Relaxed structures: Hg0.3125Mg0.6875Se/Zn0.4375Mg0.5625Se on InP(110)

Each layer is strained to the substrate's lattice, and an alloy is one quasirandom cell.

A superlattice of the two layers (Hg10Mg40Se64Zn14), relaxed in r2SCAN:
128
Lattice="8.3226 0 0 0 11.77 0 0 0 33.5711" pbc="T T T"
Se 2.082 10.165 1.001
Hg 8.322 0.036 1.093
Hg 4.16 0.052 1.122
Se 2.081 4.386 1.12
Se 6.239 4.4 1.138
Mg 0.009 5.883 1.132
Mg 4.151 5.881 1.126
Se 6.238 10.163 1.149
Se 8.317 1.549 3.272
Mg 2.096 2.979 3.263
Mg 6.222 3 3.29
Se 4.262 7.224 3.289
Se 8.24 7.238 3.299
Hg 2.095 8.763 3.268
Mg 6.247 8.813 3.304
Se 4.161 1.496 3.362
Se 2.083 4.474 5.341
Mg 4.16 11.765 5.435
Hg 8.285 11.765 5.433
Se 6.243 4.378 5.457
Mg 4.19 5.887 5.462
Mg 8.298 5.885 5.469
Se 2.132 10.234 5.494
Se 6.151 10.177 5.455
Se 4.234 1.441 7.543
Se 8.271 1.511 7.61
Hg 2.114 3.043 7.586
Mg 6.227 3.007 7.612
Se 4.164 7.283 7.605
Se 8.315 7.287 7.614
Mg 2.079 8.756 7.586
Mg 6.239 8.778 7.599
Se 2.088 10.175 9.715
Hg 4.182 0.033 9.799
Hg 8.31 0.013 9.794
Se 6.24 4.375 9.766
Se 2.088 4.453 9.848
Mg 4.185 5.885 9.751
Mg 8.303 5.884 9.77
Se 6.244 10.114 9.775
Se 8.317 1.55 11.95
Mg 2.101 2.969 11.935
Mg 6.227 2.998 11.93
Se 4.269 7.207 11.931
Mg 6.255 8.793 11.948
Se 4.171 1.494 12.021
Se 8.244 7.212 11.963
Hg 2.098 8.743 11.956
Se 2.088 4.429 14.04
Mg 4.17 0.003 14.103
Hg 8.283 0.012 14.115
Se 6.245 4.348 14.115
Mg 4.189 5.869 14.101
Mg 8.306 5.861 14.139
Se 6.158 10.184 14.076
Se 2.133 10.256 14.144
Mg 6.247 2.946 16.249
Se 4.16 7.363 16.179
Se 4.245 1.349 16.288
Hg 2.112 2.947 16.263
Se 0.001 7.325 16.257
Mg 2.072 8.827 16.261
Mg 6.249 8.839 16.255
Se 8.27 1.401 16.375
Se 6.297 4.516 18.272
Mg 4.167 5.942 18.288
Zn 8.319 5.941 18.3
Se 2.087 10.353 18.348
Se 6.245 10.372 18.338
Zn 4.15 11.75 18.336
Se 2.024 4.522 18.421
Zn 0.021 11.732 18.355
Se 0.054 1.486 20.294
Se 4.097 1.51 20.269
Zn 2.058 2.931 20.306
Mg 6.251 2.948 20.287
Se 0 7.459 20.257
Se 4.168 7.511 20.303
Zn 2.073 8.854 20.315
Zn 6.259 8.864 20.289
Se 2.083 4.374 22.318
Mg 0.024 5.915 22.332
Mg 4.135 5.932 22.33
Se 6.244 10.273 22.303
Mg 0.019 11.723 22.348
Mg 4.135 11.73 22.331
Se 6.237 4.452 22.358
Se 2.071 10.205 22.38
Se 4.164 1.434 24.44
Se 8.316 1.415 24.446
Mg 2.066 2.917 24.438
Mg 6.253 2.942 24.431
Se 0.061 7.393 24.448
Se 4.096 7.442 24.402
Zn 2.066 8.847 24.446
Mg 6.248 8.852 24.435
Zn 4.136 0.001 26.447
Se 6.3 4.539 26.435
Zn 0.026 5.946 26.449
Se 2.079 10.34 26.435
Se 2.022 4.466 26.488
Mg 4.139 5.941 26.459
Se 6.239 10.409 26.49
Zn 0.022 11.758 26.454
Se 0.057 1.479 28.413
Se 4.094 1.505 28.402
Zn 2.058 2.934 28.426
Mg 6.252 2.949 28.442
Se 8.321 7.476 28.39
Zn 2.069 8.864 28.427
Zn 6.256 8.88 28.428
Se 4.165 7.526 28.459
Se 2.081 4.407 30.413
Se 6.237 4.48 30.496
Mg 0.021 5.932 30.453
Mg 4.136 5.942 30.477
Se 2.074 10.185 30.52
Se 6.244 10.263 30.468
Mg 0.023 11.714 30.47
Mg 4.134 11.715 30.455
Se 4.164 1.519 32.475
Se 8.318 1.532 32.465
Mg 2.082 2.984 32.552
Mg 6.239 2.992 32.58
Se 0.049 7.355 32.591
Se 4.102 7.363 32.606
Zn 2.072 8.766 32.55
Mg 6.238 8.795 32.565
